Ag3Cd2SbO6 (C2/m)

Ag3Cd2SbO6 was built from Ag3Cd2BiO6 (C2/m; itself a constructed crystal) by replacing Bi by Sb.

r2SCAN: meta-GGA DFT (our DFT code), gave the structure
HSE06: hybrid DFT (our DFT code), relaxed for itself
PBEsol: plane-wave DFT (our DFT code), relaxed for itself
MACE-MPA-0: machine-learned potential, relaxed for itself

Computing times, on virtual CPUs of a shared AMD EPYC server
Method | k-points | One run
r2SCAN (our DFT code) | 7×7×6 | 2.6 min on 1 CPU
PBEsol (our DFT code) | 7×7×6 | 1.7 min on 1 CPU
r2SCAN (our DFT code, second run) | 7×7×6 | 85 s on 1 CPU
r2SCAN-L (VASP) | 7×7×6 | not given
HSE06 (our DFT code) | 7×7×6 | 72 s on 12 CPUs
MACE-MPA-0 | n/a | under 1 s on 1 CPU
One run is the wall time to compute the 12-atom cell from scratch, at fixed geometry with those k-points, plus any analysis of its bands, orbitals and charges, which differs between methods.

Spin-orbit coupling is left out of the properties listed below, though the crystal holds Sb.

The crystal is monoclinic (C2/m). Its primitive cell in POSCAR format:
Ag3Cd2SbO6
1.0
2.8665 -4.9871 -0.009
2.8665 4.9871 -0.009
-2.0172 0 6.3068
O Ag Cd Sb
6 3 2 1
Direct
0.1453 0.1453 0.3291
0.8547 0.8547 0.6709
0.7322 0.4382 0.329
0.2678 0.5618 0.671
0.5618 0.2678 0.671
0.4382 0.7322 0.329
0 0 0
0.6478 0.3522 0
0.3522 0.6478 0
0.8331 0.1669 0.5
0.1669 0.8331 0.5
0.5 0.5 0.5

Cd has 6 O at 2.30 to 2.31 Å; Sb has 6 O at 2.00 Å.

At 0 K, PBEsol finds no imaginary vibration at the zone centre.

Property | r2SCAN | HSE06 | PBEsol | MACE-MPA-0
Band gap (eV) | 0.59 | 1.51 | 0.11 | n/a
Formation energy (eV/atom) | −1.012 | −0.875 | −0.869 | −0.994
Volume per atom (Å³) | 15.01 | 15.11 | 14.87 | 15.86
Bulk modulus (GPa) | 112 | n/a | 109 | 88
Harmonic-mean electron mass (m_e) | 0.324 | 0.331 | n/a | n/a
Shear modulus (GPa) | 26 | n/a | 26 | 24
Debye temperature from elasticity (K) | 262 | n/a | 263 | 254

In r2SCAN the gap is indirect; the valence edge is mainly Ag d and O p.